Relaxed point defects in LiInP2Se6 (P-31c)

Each is one defect in a periodic cell, named by the atoms that it adds and removes. Nearby atoms may have rearranged, and its site needn't be the most stable one. Unless it was free, the lattice is the bulk crystal's, which may come from another functional.

Li in place of one Se atom (In6Li7P12Se35, charge -1), relaxed in r2SCAN+rVV10:
60
Lattice="9.6317 5.5609 0 0 11.1217 0 0 0 13.4423" pbc="T T T"
Li 1.478 1.776 0.791
Se 7.261 5.477 1.49
Se 1.191 9.033 1.546
Se 7.561 9.221 1.62
Se 7.429 12.995 1.561
Se 4.141 3.576 1.682
Se 0.947 5.704 1.691
Se 4.439 7.498 1.694
Se 4.11 11.143 1.746
P 0.099 3.654 2.086
P 6.316 3.659 2.164
P 3.197 9.213 2.288
In 0.169 0.313 3.026
In 3.163 5.596 3.273
In 6.459 11.069 3.305
Li 6.501 7.378 3.441
Li 9.604 13.031 3.438
Li 3.312 12.851 3.765
P 0.005 3.711 4.349
P 6.467 3.733 4.394
P 3.219 9.261 4.537
Se 8.574 15.019 4.898
Se 5.325 5.486 5.042
Se 8.601 11.104 5.006
Se 2.088 3.738 5.055
Se 2.208 7.404 5.122
Se 8.599 7.539 5.146
Se 5.338 9.272 5.113
Se 5.532 12.991 5.128
Se 2.129 10.981 5.257
Se 7.436 5.604 8.331
Se 4.323 7.466 8.316
Se 1.1 1.877 8.386
Se 4.258 3.66 8.422
Se 1.019 5.588 8.356
Se 1.057 9.221 8.38
Se 7.48 9.243 8.388
Se 4.236 11.161 8.402
Se 7.526 13.014 8.362
P 3.186 1.845 9.033
P 6.409 7.423 8.979
P 9.616 12.967 8.998
In 3.195 5.621 10.046
In 9.589 5.541 10.074
Li 3.191 9.239 10.124
Li 9.608 9.277 10.116
In 6.419 11.125 10.108
Li 6.414 14.821 10.129
P 6.376 7.415 11.219
P 9.63 12.97 11.232
P 3.201 1.865 11.268
Se 5.323 5.582 11.802
Se 2.106 7.378 11.831
Se 8.493 7.398 11.813
Se 2.127 3.645 11.932
Se 5.348 9.228 11.863
Se 8.577 11.149 11.851
Se 2.1 11.191 11.93
Se 5.297 12.944 11.887
Se 8.589 14.785 11.873

In in place of one Li atom (In7Li5P12Se36, charge +2), relaxed in r2SCAN+rVV10:
60
Lattice="9.6317 5.5609 0 0 11.1217 0 0 0 13.4423" pbc="T T T"
Se 1.049 1.87 1.599
Se 4.29 3.738 1.615
Se 1.069 5.545 1.621
Se 7.403 5.519 1.604
Se 4.277 7.509 1.574
Se 7.582 9.236 1.577
Se 1.098 9.316 1.599
Se 4.297 11.102 1.631
Se 7.464 12.99 1.592
P 0.026 3.726 2.24
P 3.182 9.274 2.242
P 6.424 14.791 2.241
Li 9.629 12.981 3.343
In 3.203 1.858 3.358
In 3.214 5.699 3.358
Li 6.416 7.405 3.37
In 6.543 11.052 3.359
In 9.511 16.61 3.364
P 6.398 3.724 4.479
P 9.627 9.239 4.477
P 3.246 9.292 4.48
Se 2.118 3.712 5.113
Se 5.329 5.509 5.126
Se 8.582 7.423 5.096
Se 2.142 7.515 5.115
Se 5.331 9.274 5.117
Se 2.125 11.104 5.111
Se 8.637 11.061 5.143
Se 5.375 12.962 5.089
Se 8.479 14.773 5.136
Se 1.107 1.869 8.338
Se 1.051 5.596 8.324
Se 7.465 5.601 8.341
Se 4.322 7.432 8.343
Se 1.058 9.233 8.349
Se 4.258 11.16 8.335
Se 7.526 12.99 8.326
Se 4.266 3.668 8.354
Se 7.48 9.226 8.366
P 9.626 12.969 8.946
P 3.204 1.849 8.964
P 6.416 7.409 8.978
Li 0 3.703 10.086
In 3.206 5.56 10.075
In 9.625 5.556 10.077
Li 3.21 9.265 10.085
In 6.418 11.117 10.076
Li 6.419 14.825 10.083
P 3.206 1.856 11.198
P 6.419 7.413 11.216
P 9.628 12.975 11.185
Se 2.154 3.664 11.836
Se 5.37 5.58 11.811
Se 2.094 7.402 11.811
Se 8.522 7.396 11.831
Se 5.365 9.224 11.844
Se 2.163 11.146 11.806
Se 8.587 11.144 11.795
Se 5.306 12.959 11.819
Se 8.575 14.779 11.828

In in place of one Li atom (In7Li5P12Se36, charge -2), relaxed in r2SCAN+rVV10:
60
Lattice="9.6317 5.5609 0 0 11.1217 0 0 0 13.4423" pbc="T T T"
Se 0.841 2.133 1.116
Se 1.202 9.066 1.53
Se 4.299 10.945 1.528
Se 4.256 3.682 1.585
Se 7.388 5.52 1.606
Se 7.463 9.346 1.612
Se 7.439 13.048 1.604
Se 0.933 5.714 1.672
Se 4.388 7.424 1.715
P 9.585 9.356 2.134
P 6.371 3.719 2.24
P 3.217 9.191 2.299
In 3.187 5.559 3.284
In 0.151 11.167 3.309
In 2.842 1.664 3.418
Li 6.472 7.37 3.387
In 6.386 11.128 3.37
Li 9.603 13.055 3.417
P 9.558 9.331 4.423
P 6.398 14.797 4.484
P 3.247 9.216 4.612
Se 8.535 11.173 5.041
Se 5.314 5.462 5.109
Se 2.191 7.346 5.082
Se 8.537 7.565 5.114
Se 5.382 9.163 5.083
Se 5.321 12.972 5.127
Se 8.464 14.821 5.128
Se 1.975 3.917 5.2
Se 2.221 10.776 5.672
Se 1.156 1.885 8.337
Se 4.327 3.628 8.328
Se 0.981 5.598 8.324
Se 7.494 5.622 8.307
Se 4.348 7.459 8.278
Se 1.066 9.202 8.344
Se 7.539 9.254 8.387
Se 4.308 11.133 8.401
Se 7.51 13.028 8.4
P 6.435 7.436 8.931
P 3.257 12.962 8.976
P 9.608 12.966 9.007
In 3.212 5.571 10.017
Li 6.44 3.723 10.105
Li 3.216 9.252 10.066
Li 9.627 9.276 10.12
In 0.021 11.125 10.059
In 6.438 11.137 10.144
P 3.218 1.888 11.216
P 0.016 7.428 11.243
P 6.411 7.404 11.158
Se 2.153 3.705 11.788
Se 5.392 5.578 11.775
Se 2.124 7.418 11.816
Se 8.51 7.409 11.802
Se 5.351 9.193 11.826
Se 2.184 11.158 11.807
Se 8.594 14.816 11.847
Se 8.6 11.171 11.882
Se 5.294 13.009 11.888

In in place of one Li atom (In7Li5P12Se36, charge -1, atomic moments summing to 0.7 μB), relaxed in r2SCAN+rVV10:
60
Lattice="9.6317 5.5609 0 0 11.1217 0 0 0 13.4423" pbc="T T T"
Se 0.796 2.109 1.129
Se 4.281 3.694 1.596
Se 7.441 5.531 1.629
Se 1.181 9.163 1.63
Se 7.45 9.381 1.621
Se 4.313 10.953 1.555
Se 7.449 13.044 1.61
Se 0.965 5.694 1.662
Se 4.355 7.426 1.678
P 9.574 9.363 2.129
P 6.397 3.721 2.24
P 3.234 9.198 2.326
In 3.199 5.563 3.292
In 0.112 11.184 3.343
In 2.854 1.674 3.389
Li 6.455 7.387 3.374
In 6.397 11.14 3.397
Li 9.619 13.029 3.421
P 9.577 9.334 4.412
P 6.412 14.82 4.477
P 3.269 9.2 4.615
Se 5.334 5.484 5.103
Se 2.21 7.338 5.095
Se 8.558 7.546 5.088
Se 5.401 9.167 5.101
Se 8.554 11.16 5.063
Se 5.32 13.002 5.112
Se 8.492 14.828 5.11
Se 1.997 3.887 5.187
Se 2.214 10.786 5.608
Se 1.14 1.881 8.329
Se 4.3 3.647 8.338
Se 1.017 5.593 8.345
Se 7.485 5.611 8.305
Se 4.325 7.438 8.283
Se 1.049 9.204 8.343
Se 7.497 9.238 8.378
Se 4.31 11.149 8.396
Se 7.513 12.997 8.381
P 6.416 7.416 8.933
P 3.236 12.965 8.971
P 9.61 12.96 9
In 3.218 5.569 10.027
Li 3.207 9.259 10.064
Li 9.616 9.267 10.114
In 0.008 11.123 10.057
In 6.436 11.125 10.136
Li 6.442 14.835 10.1
P 3.212 1.878 11.211
P 0.007 7.422 11.231
P 6.399 7.404 11.16
Se 2.162 3.708 11.785
Se 5.368 5.573 11.774
Se 2.118 7.407 11.802
Se 8.491 7.396 11.803
Se 5.346 9.201 11.825
Se 2.165 11.164 11.81
Se 8.592 11.158 11.864
Se 5.295 12.982 11.87
Se 8.601 14.806 11.854

In in place of one P atom (In7Li6P11Se36, charge +2), loosely relaxed in r2SCAN+rVV10:
60
Lattice="9.6317 5.5609 0 0 11.1217 0 0 0 13.4423" pbc="T T T"
Se 4.324 7.544 1.545
Se 1.275 1.508 1.562
Se 1.211 5.835 1.617
Se 1.157 9.253 1.558
Se 7.09 9.341 1.56
Se 4.199 11.174 1.614
Se 4.348 3.751 1.653
Se 7.48 5.58 1.681
In 9.594 9.187 1.66
Se 7.547 13.043 1.68
P 3.232 9.317 2.239
P 6.45 3.723 2.284
In 3.232 5.614 3.353
Li 0.045 7.459 3.416
In 0.045 11.074 3.372
In 6.337 11.142 3.368
Li 6.356 7.427 3.458
Li 3.234 12.901 3.453
P 6.434 3.73 4.514
P 3.217 9.28 4.484
P 0.008 3.712 4.922
Se 5.342 5.527 5.135
Se 2.169 7.456 5.095
Se 5.302 9.293 5.141
Se 2.151 11.069 5.147
Se 5.396 13.016 5.141
Se 2.116 3.656 5.207
Se 8.552 7.465 5.207
Se 8.599 11.1 5.213
Se 8.533 14.855 5.151
Se 1.093 1.859 8.334
Se 4.254 3.671 8.326
Se 1.033 5.586 8.336
Se 7.484 5.613 8.311
Se 4.323 7.411 8.313
Se 1.036 9.218 8.33
Se 4.249 11.168 8.29
Se 7.518 12.98 8.312
Se 7.483 9.234 8.364
P 3.195 1.846 8.941
P 6.409 7.409 8.954
P 9.61 12.964 8.955
Li 3.213 9.259 9.997
Li 0.002 3.696 10.073
Li 6.413 3.705 10.091
In 3.198 5.541 10.061
In 6.391 11.111 10.054
In 9.63 16.669 10.072
P 6.397 7.408 11.189
P 3.205 12.948 11.178
P 9.622 12.963 11.194
Se 2.162 3.638 11.829
Se 5.358 5.579 11.809
Se 2.1 7.397 11.782
Se 8.498 7.399 11.828
Se 5.326 9.214 11.783
Se 2.178 11.101 11.755
Se 8.579 11.129 11.808
Se 5.305 12.949 11.796
Se 8.577 14.775 11.837

In in place of one P atom (In7Li6P11Se36, charge +4), loosely relaxed in r2SCAN+rVV10:
60
Lattice="9.6317 5.5609 0 0 11.1217 0 0 0 13.4423" pbc="T T T"
Se 1.409 1.341 0.919
In 8.999 8.518 0.902
Se 6.701 9.727 1.251
Se 1.539 8.729 1.438
Se 7.583 5.427 1.569
Se 5.162 7.91 1.588
Se 4.2 11.375 1.712
Se 7.488 13.017 1.689
Se 4.295 3.949 1.881
Se 0.89 4.994 2.164
P 3.484 9.386 2.177
P 6.462 14.843 2.35
In 0.253 10.588 2.942
Li 0.024 7.259 3.481
In 6.54 11.239 3.614
Se 8.914 7.663 3.691
Li 3.41 13.046 3.69
Li 6.413 7.455 3.875
In 3.506 5.331 4.04
P 0.295 4.043 4.106
P 3.353 9.273 4.412
P 6.647 14.842 4.589
Se 2.129 11.023 4.898
Se 2.251 7.45 5.016
Se 8.758 14.822 5.092
Se 8.654 10.982 5.244
Se 5.351 9.385 5.27
Se 5.507 13.092 5.281
Se 2.058 3.595 5.37
Se 5.719 5.549 5.402
Se 4.251 7.412 8.207
Se 0.92 5.603 8.345
Se 7.437 9.222 8.319
Se 7.286 5.561 8.356
Se 1.007 9.217 8.361
Se 7.435 13.069 8.373
Se 4.16 3.597 8.455
Se 4.054 11.169 8.483
Se 0.947 1.897 8.595
P 6.318 7.443 8.929
P 9.535 12.98 8.988
P 3.059 1.845 9.188
Li 3.14 9.068 9.919
In 9.388 5.458 9.953
In 3.119 5.605 9.974
In 6.358 11.149 9.997
Li 9.541 9.359 10.191
Li 6.305 3.724 10.252
P 6.203 7.482 11.157
P 9.589 13.014 11.224
P 3.19 2.05 11.436
Se 8.332 7.458 11.748
Se 5.167 9.33 11.663
Se 5.197 5.676 11.834
Se 2.073 7.407 11.768
Se 8.473 11.233 11.873
Se 5.292 12.979 11.941
Se 8.602 14.866 11.888
Se 2.139 3.87 11.974
Se 1.936 11.439 12.292

In in place of one P atom (In7Li6P11Se36, charge -2), relaxed in r2SCAN+rVV10:
60
Lattice="9.6317 5.5609 0 0 11.1217 0 0 0 13.4423" pbc="T T T"
Se 7.167 9.321 1.446
Se 1.29 1.577 1.48
Se 1.184 5.83 1.479
Se 4.352 3.686 1.58
Se 7.424 5.606 1.64
Se 7.564 13.088 1.585
Se 4.195 11.124 1.744
Se 4.313 7.481 1.754
Se 1.121 9.181 1.791
In 9.62 9.225 1.821
P 6.44 3.734 2.208
P 3.221 9.268 2.365
In 0.053 0.108 3.292
In 3.083 5.529 3.267
In 6.524 11.081 3.273
Li 3.136 1.863 3.4
Li 0.06 7.337 3.433
Li 6.438 7.501 3.391
P 0.005 3.705 4.38
P 6.424 3.72 4.441
P 3.234 9.271 4.596
Se 5.313 5.495 5.049
Se 5.392 12.987 4.999
Se 2.103 3.74 5.124
Se 8.618 7.423 5.122
Se 8.555 11.065 5.122
Se 8.512 14.864 5.065
Se 2.21 7.427 5.185
Se 5.328 9.299 5.192
Se 2.141 11.061 5.208
Se 1.114 1.89 8.311
Se 4.273 3.677 8.334
Se 1.022 5.591 8.317
Se 7.47 5.588 8.302
Se 4.33 7.394 8.268
Se 1.023 9.227 8.282
Se 7.491 9.213 8.334
Se 4.276 11.186 8.275
Se 7.513 12.983 8.31
P 3.212 1.856 8.936
P 6.413 7.395 8.929
P 9.608 12.972 8.931
Li 3.205 9.262 9.921
In -0.001 0.001 10.035
In 3.192 5.558 10.051
Li 9.625 9.264 10.082
In 6.416 11.104 10.053
Li 6.419 14.821 10.063
P 6.397 7.405 11.159
P 3.208 12.956 11.168
P 9.623 12.982 11.163
Se 2.099 7.452 11.735
Se 5.3 9.201 11.74
Se 2.195 11.092 11.717
Se 2.158 3.64 11.828
Se 5.361 5.577 11.788
Se 8.493 7.405 11.799
Se 8.59 11.151 11.804
Se 5.302 12.94 11.806
Se 8.589 14.797 11.805

In in place of one P atom (In7Li6P11Se36, charge +1, atomic moments summing to 0.6 μB), loosely relaxed in r2SCAN+rVV10:
60
Lattice="9.6317 5.5609 0 0 11.1217 0 0 0 13.4423" pbc="T T T"
Se 1.243 1.481 1.559
Se 4.362 3.792 1.618
Se 1.23 5.813 1.631
Se 4.351 7.565 1.607
Se 1.178 9.255 1.626
Se 7.058 9.354 1.554
Se 7.503 5.589 1.685
Se 4.206 11.189 1.669
Se 7.562 13.066 1.673
In 9.57 9.171 1.762
P 6.456 3.743 2.269
P 3.248 9.328 2.292
In 3.165 5.512 3.449
In 0.016 0.016 3.484
Li 0.018 7.419 3.459
Li 6.387 7.409 3.503
In 6.442 11.149 3.45
Li 3.205 12.96 3.457
P 6.432 3.745 4.501
P 3.238 9.285 4.532
P 9.61 9.255 4.501
Se 5.345 5.529 5.146
Se 2.167 7.471 5.132
Se 5.37 13.043 5.105
Se 2.085 3.663 5.155
Se 8.557 7.445 5.179
Se 5.315 9.282 5.192
Se 2.174 11.073 5.196
Se 8.583 11.075 5.178
Se 8.52 14.826 5.163
Se 1.099 1.858 8.329
Se 4.245 3.685 8.337
Se 1.043 5.588 8.333
Se 7.496 5.596 8.325
Se 4.319 7.374 8.292
Se 1.02 9.221 8.316
Se 7.473 9.218 8.335
Se 4.28 11.188 8.284
Se 7.513 12.955 8.316
P 3.201 1.851 8.936
P 6.409 7.394 8.934
P 9.609 12.96 8.943
Li 3.212 9.249 9.949
In 3.197 5.549 10.084
Li 9.627 9.263 10.057
In 0.002 11.111 10.083
In 6.406 11.098 10.068
Li 6.414 14.823 10.07
P 6.393 7.415 11.168
P 3.212 12.953 11.172
P 9.624 12.978 11.18
Se 5.28 9.205 11.741
Se 2.209 11.083 11.726
Se 2.141 3.623 11.835
Se 5.377 5.577 11.797
Se 2.098 7.429 11.766
Se 8.49 7.424 11.808
Se 8.598 11.133 11.796
Se 5.308 12.956 11.799
Se 8.559 14.775 11.827

In in place of one P atom (In7Li6P11Se36, charge +3, atomic moments summing to 0.6 μB), relaxed in r2SCAN+rVV10:
60
Lattice="9.6317 5.5609 0 0 11.1217 0 0 0 13.4423" pbc="T T T"
In 9.134 8.693 0.793
Se 1.52 1.381 0.951
Se 4.359 10.849 1.515
Se 7.498 5.518 1.648
Se 4.177 7.159 1.592
Se 1.152 8.865 1.584
Se 6.737 9.556 1.578
Se 4.378 3.666 1.788
Se 7.591 13.036 1.757
Se 0.92 5.133 2.198
P 3.251 9.036 2.191
P 6.491 14.816 2.343
In 0.134 10.743 3.145
Li 6.237 7.451 3.252
Li 3.51 12.965 3.506
In 3.422 5.507 3.645
Li 0.043 7.387 3.643
Se 8.854 7.773 3.649
In 6.667 11.246 3.657
P 0.39 4.074 4.112
P 3.284 9.232 4.426
P 6.555 14.894 4.579
Se 2.21 11.1 4.865
Se 5.342 9.279 5.139
Se 2.21 3.62 5.234
Se 5.586 5.623 5.223
Se 2.225 7.469 5.183
Se 8.65 14.903 5.207
Se 8.742 10.964 5.311
Se 5.477 13.08 5.252
Se 7.286 5.641 8.271
Se 4.264 7.496 8.284
Se 0.996 5.612 8.38
Se 1.069 9.215 8.355
Se 7.44 9.291 8.388
Se 7.483 13.052 8.381
Se 4.188 3.633 8.457
Se 1.003 1.926 8.578
Se 4.1 11.172 8.555
P 6.34 7.494 8.97
P 9.583 12.985 8.995
P 3.109 1.878 9.201
In 9.405 5.456 9.858
In 3.182 5.663 10.035
Li 3.188 9.131 10.064
In 6.375 11.174 10.1
Li 6.344 3.725 10.213
Li 9.57 9.377 10.19
P 6.286 7.48 11.206
P 9.621 13.059 11.231
P 3.22 2.079 11.444
Se 8.427 7.435 11.75
Se 5.297 5.642 11.822
Se 2.085 7.483 11.833
Se 5.267 9.294 11.835
Se 8.598 14.916 11.837
Se 8.513 11.28 11.904
Se 2.17 3.909 11.969
Se 5.33 13.03 11.965
Se 1.964 11.495 12.301

In in place of one P atom (In7Li6P11Se36, charge -1, atomic moments summing to 0.7 μB), loosely relaxed in r2SCAN+rVV10:
60
Lattice="9.6317 5.5609 0 0 11.1217 0 0 0 13.4423" pbc="T T T"
Se 1.267 1.53 1.497
Se 1.204 5.821 1.546
Se 7.127 9.344 1.474
Se 4.35 3.733 1.571
Se 7.458 5.598 1.645
Se 7.566 13.084 1.605
Se 4.335 7.528 1.671
Se 1.148 9.198 1.714
Se 4.201 11.16 1.715
In 9.607 9.186 1.782
P 6.44 3.739 2.208
P 3.231 9.302 2.326
In 0.034 0.074 3.374
Li 3.146 1.859 3.427
In 3.122 5.507 3.355
In 6.497 11.114 3.355
Li 0.036 7.356 3.451
Li 6.437 7.449 3.456
P 6.422 3.73 4.44
P 9.623 9.252 4.351
P 3.239 9.277 4.56
Se 5.375 13.018 5.025
Se 2.084 3.714 5.116
Se 5.329 5.512 5.072
Se 2.197 7.442 5.147
Se 8.611 7.426 5.133
Se 8.567 11.054 5.117
Se 8.51 14.845 5.083
Se 5.328 9.29 5.18
Se 2.152 11.059 5.199
Se 1.113 1.875 8.311
Se 4.265 3.681 8.335
Se 1.031 5.591 8.311
Se 7.478 5.591 8.306
Se 4.327 7.385 8.265
Se 1.02 9.225 8.279
Se 7.485 9.217 8.323
Se 4.279 11.187 8.267
Se 7.512 12.97 8.317
P 6.412 7.397 8.919
P 3.213 12.975 8.931
P 9.611 12.968 8.927
Li 3.205 9.26 9.911
In 0.002 11.115 10.04
In 3.193 5.555 10.053
Li 9.626 9.263 10.062
In 6.408 11.098 10.051
Li 6.417 14.821 10.056
P 6.394 7.415 11.15
P 0.002 7.431 11.16
P 3.217 12.954 11.164
Se 2.11 7.45 11.731
Se 5.283 9.203 11.73
Se 2.203 11.088 11.701
Se 2.149 3.629 11.821
Se 5.368 5.581 11.776
Se 8.491 7.408 11.787
Se 8.595 11.156 11.782
Se 5.311 12.946 11.802
Se 8.574 14.79 11.809

In in place of one Se atom (In7Li6P12Se35, charge +1), loosely relaxed in r2SCAN+rVV10:
60
Lattice="9.6317 5.5609 0 0 11.1217 0 0 0 13.4423" pbc="T T T"
In 1.768 1.433 0.852
Se 4.325 3.783 1.627
Se 1.018 5.587 1.63
Se 4.187 7.489 1.59
Se 1.092 9.478 1.636
Se 7.469 13.054 1.647
Se 7.507 5.598 1.705
Se 7.42 9.437 1.684
Se 4.347 11.104 1.654
P 9.575 9.239 2.129
P 6.436 3.737 2.264
P 3.22 9.318 2.255
Li 6.373 7.501 3.318
Li 9.594 12.953 3.342
In 3.124 5.602 3.359
In 6.522 11.165 3.527
Li 3.417 12.975 3.512
In 9.511 16.532 3.63
P 0.001 3.725 4.338
P 6.369 3.749 4.508
P 3.194 9.317 4.491
Se 2.094 3.657 5.013
Se 8.521 7.498 5.02
Se 5.328 5.562 5.111
Se 2.069 7.532 5.075
Se 2.169 11.172 5.078
Se 5.266 9.269 5.166
Se 8.674 11.067 5.181
Se 5.36 13.034 5.165
Se 8.456 14.724 5.214
Se 1.102 1.881 8.32
Se 7.444 5.591 8.303
Se 4.316 7.418 8.321
Se 1.07 9.221 8.346
Se 7.473 9.217 8.331
Se 4.267 11.169 8.301
Se 7.543 12.977 8.344
Se 4.256 3.694 8.361
Se 1.064 5.59 8.361
P 3.206 1.854 8.915
P 0.006 7.405 8.973
P 6.41 7.404 8.955
In 9.585 5.54 10.011
Li 3.243 9.198 10.02
In 3.213 5.595 10.091
Li 9.611 9.281 10.066
In 6.435 11.099 10.063
Li 6.422 14.825 10.08
P 3.247 12.971 11.137
P 0.001 7.419 11.207
P 6.413 7.411 11.193
Se 2.209 11.096 11.698
Se 5.384 5.577 11.816
Se 2.097 7.409 11.838
Se 8.532 7.407 11.778
Se 5.362 9.216 11.819
Se 8.584 11.152 11.815
Se 5.322 12.951 11.804
Se 8.583 14.796 11.831
Se 2.151 3.603 11.861

In in place of one Se atom (In7Li6P12Se35, charge +3), relaxed in r2SCAN+rVV10:
60
Lattice="9.6317 5.5609 0 0 11.1217 0 0 0 13.4423" pbc="T T T"
In 1.512 1.332 0.624
Se 1.14 5.418 1.505
Se 4.079 7.649 1.478
Se 7.577 9.265 1.54
Se 4.375 3.781 1.633
Se 0.908 9.767 1.597
Se 4.072 11.349 1.555
Se 7.511 13.025 1.616
Se 7.508 5.568 1.754
P 0.068 3.572 2.081
P 3.1 9.462 2.154
P 6.46 14.827 2.304
Li 6.346 7.488 3.241
Li 9.583 12.908 3.315
In 3.237 5.6 3.357
In 6.576 11.162 3.392
Li 3.42 12.993 3.598
In 9.445 16.543 3.839
P 0.081 3.652 4.332
P 3.158 9.354 4.393
P 6.381 3.683 4.547
Se 2.142 3.655 5.038
Se 2.089 7.522 4.971
Se 5.28 9.296 4.961
Se 8.72 11.034 5.035
Se 5.365 5.521 5.146
Se 8.481 7.544 5.077
Se 2.17 11.15 5.153
Se 5.404 12.947 5.162
Se 8.457 14.632 5.283
Se 4.36 7.539 8.247
Se 7.407 5.595 8.285
Se 1.029 5.577 8.377
Se 1.088 9.204 8.367
Se 7.528 9.239 8.359
Se 4.214 11.196 8.408
Se 7.522 12.989 8.359
Se 1.083 1.939 8.458
Se 4.274 3.68 8.498
P 6.445 7.437 8.955
P 9.615 12.966 8.988
P 3.177 1.872 9.075
In 3.248 5.775 9.93
In 9.532 5.513 9.978
Li 3.249 9.172 10.071
In 6.453 11.099 10.067
Li 9.595 9.311 10.182
Li 6.428 14.797 10.165
P 6.382 7.397 11.205
P 9.621 12.953 11.22
P 3.277 12.891 11.305
Se 5.31 5.571 11.792
Se 2.097 7.338 11.836
Se 8.512 7.377 11.789
Se 5.382 9.225 11.829
Se 2.164 11.015 11.784
Se 8.605 14.794 11.839
Se 8.566 11.149 11.866
Se 5.359 12.889 11.899
Se 2.152 3.402 12.289

In in place of one Se atom (In7Li6P12Se35, charge -1), loosely relaxed in r2SCAN+rVV10:
60
Lattice="9.6317 5.5609 0 0 11.1217 0 0 0 13.4423" pbc="T T T"
In 1.072 1.431 0.83
Se 7.278 5.54 1.552
Se 1.104 9.089 1.613
Se 7.397 13.038 1.604
Se 4.148 3.646 1.668
Se 0.887 5.705 1.724
Se 4.348 7.53 1.691
Se 7.446 9.296 1.688
Se 4.055 11.177 1.771
P 6.304 3.715 2.192
P 9.591 9.278 2.213
P 3.129 9.248 2.309
In 3.112 5.616 3.297
In 0.057 0.274 3.357
Li 6.435 7.427 3.436
In 6.396 11.139 3.384
Li 9.561 13.036 3.478
Li 3.241 12.895 3.734
P 6.403 3.773 4.427
P 9.546 9.349 4.457
P 3.188 9.278 4.557
Se 8.505 14.972 5.008
Se 2.031 3.755 5.076
Se 5.294 5.541 5.062
Se 2.153 7.437 5.142
Se 5.301 9.268 5.129
Se 8.527 11.174 5.129
Se 8.497 7.605 5.242
Se 5.432 13.052 5.152
Se 2.162 11.029 5.321
Se 1.168 1.855 8.33
Se 4.303 3.671 8.306
Se 1.062 5.576 8.328
Se 7.543 5.596 8.329
Se 4.385 7.381 8.28
Se 1.08 9.209 8.332
Se 4.366 11.17 8.294
Se 7.517 9.228 8.39
Se 7.568 12.986 8.353
P 3.277 12.96 8.914
P 0.03 7.394 8.967
P 6.464 7.391 8.968
Li 3.307 9.195 9.935
In 3.234 5.542 10.043
Li 0.041 3.689 10.092
In 0.052 11.1 10.081
In 6.473 11.104 10.106
Li 6.468 14.831 10.052
P 3.293 12.948 11.145
P 0.054 7.399 11.203
P 6.442 7.383 11.198
Se 2.345 11.02 11.646
Se 2.194 3.597 11.835
Se 5.396 5.551 11.763
Se 2.16 7.393 11.793
Se 5.383 9.187 11.827
Se 8.651 11.126 11.823
Se 5.367 12.974 11.819
Se 8.624 14.767 11.837
Se 8.581 7.378 11.873

In in place of one Se atom (In7Li6P12Se35, charge -3), relaxed in r2SCAN+rVV10:
60
Lattice="9.6317 5.5609 0 0 11.1217 0 0 0 13.4423" pbc="T T T"
In 1.493 1.674 0.8
Se 7.19 5.504 1.388
Se 1.193 9.138 1.522
Se 7.399 13.021 1.612
Se 4.119 3.513 1.719
Se 0.883 5.697 1.743
Se 4.39 7.468 1.677
Se 7.503 9.279 1.723
Se 4.235 11.104 1.735
P 0.017 3.668 2.219
P 6.293 3.705 2.163
P 3.205 9.23 2.264
In 0.014 0.336 3.115
In 3.128 5.58 3.272
Li 6.473 7.406 3.412
In 6.434 11.092 3.406
Li 9.562 13.08 3.415
Li 3.276 12.87 3.628
P 6.423 3.739 4.39
P 3.199 9.284 4.508
P 9.551 9.337 4.463
Se 8.523 15.006 4.928
Se 5.325 5.523 5.017
Se 2.038 3.737 5.072
Se 2.134 7.456 5.08
Se 5.302 9.209 5.129
Se 8.568 11.194 5.125
Se 5.431 13.036 5.134
Se 2.151 11.043 5.192
Se 8.511 7.61 5.262
Se 4.32 7.4 8.084
Se 4.277 3.651 8.206
Se 0.955 5.611 8.319
Se 4.331 11.176 8.277
Se 1.12 1.841 8.392
Se 7.487 9.205 8.448
Se 0.917 9.328 8.434
Se 7.492 12.952 8.387
Se 7.595 5.657 8.501
P 3.246 12.969 8.886
P 6.331 7.407 9.017
P 9.583 13.014 8.982
Li 3.239 9.207 9.847
In 3.206 5.621 9.851
Li 6.427 3.768 10.036
In 6.42 11.019 10.172
Li 0.054 3.599 10.278
In 9.617 5.737 10.47
P 3.319 12.979 11.109
P 6.453 7.365 11.188
P 9.624 12.963 11.213
Se 5.202 5.59 11.628
Se 2.295 3.687 11.723
Se 2.111 7.412 11.725
Se 2.461 11.027 11.669
Se 5.259 9.168 11.769
Se 8.643 11.093 11.84
Se 5.393 13.017 11.767
Se 8.552 14.739 11.917
Se 9.065 7.398 12.432

In in place of one Se atom (In7Li6P12Se35, charge +2, atomic moments summing to 0.7 μB), relaxed in r2SCAN+rVV10:
60
Lattice="9.6317 5.5609 0 0 11.1217 0 0 0 13.4423" pbc="T T T"
In 1.621 1.37 0.742
Se 4.156 7.534 1.549
Se 4.344 3.795 1.641
Se 1.114 5.533 1.559
Se 7.503 9.386 1.589
Se 1.033 9.591 1.613
Se 4.252 11.18 1.597
Se 7.47 13.02 1.627
Se 7.521 5.562 1.715
P 9.63 9.257 2.108
P 3.182 9.359 2.21
P 6.447 14.832 2.283
Li 6.367 7.498 3.273
Li 9.587 12.942 3.307
In 3.194 5.611 3.394
In 6.515 11.159 3.464
Li 3.415 13.005 3.518
In 9.474 16.529 3.713
P 0.042 3.707 4.339
P 3.178 9.337 4.45
P 6.382 3.724 4.528
Se 2.116 3.662 5.039
Se 2.064 7.54 5.032
Se 8.496 7.53 5.018
Se 5.371 5.558 5.136
Se 5.272 9.272 5.081
Se 8.692 11.065 5.106
Se 2.165 11.175 5.09
Se 5.367 13.01 5.163
Se 8.465 14.671 5.241
Se 7.44 5.593 8.297
Se 4.321 7.438 8.307
Se 7.479 9.222 8.337
Se 4.252 11.172 8.342
Se 7.542 12.974 8.344
Se 1.091 1.893 8.372
Se 4.25 3.691 8.41
Se 1.068 5.588 8.387
Se 1.078 9.217 8.365
P 3.194 1.855 8.968
P 0.001 7.405 8.985
P 6.415 7.408 8.951
In 9.559 5.531 10.008
Li 3.249 9.178 10.029
In 3.224 5.634 10.091
Li 9.608 9.292 10.096
In 6.445 11.097 10.067
Li 6.424 14.818 10.086
P 6.402 7.407 11.192
P 3.267 12.969 11.192
P 9.624 12.983 11.218
Se 5.378 5.569 11.818
Se 2.09 7.408 11.847
Se 8.525 7.404 11.777
Se 5.365 9.218 11.821
Se 2.198 11.1 11.757
Se 8.584 11.157 11.837
Se 5.345 12.937 11.833
Se 8.578 14.804 11.838
Se 2.158 3.566 11.977
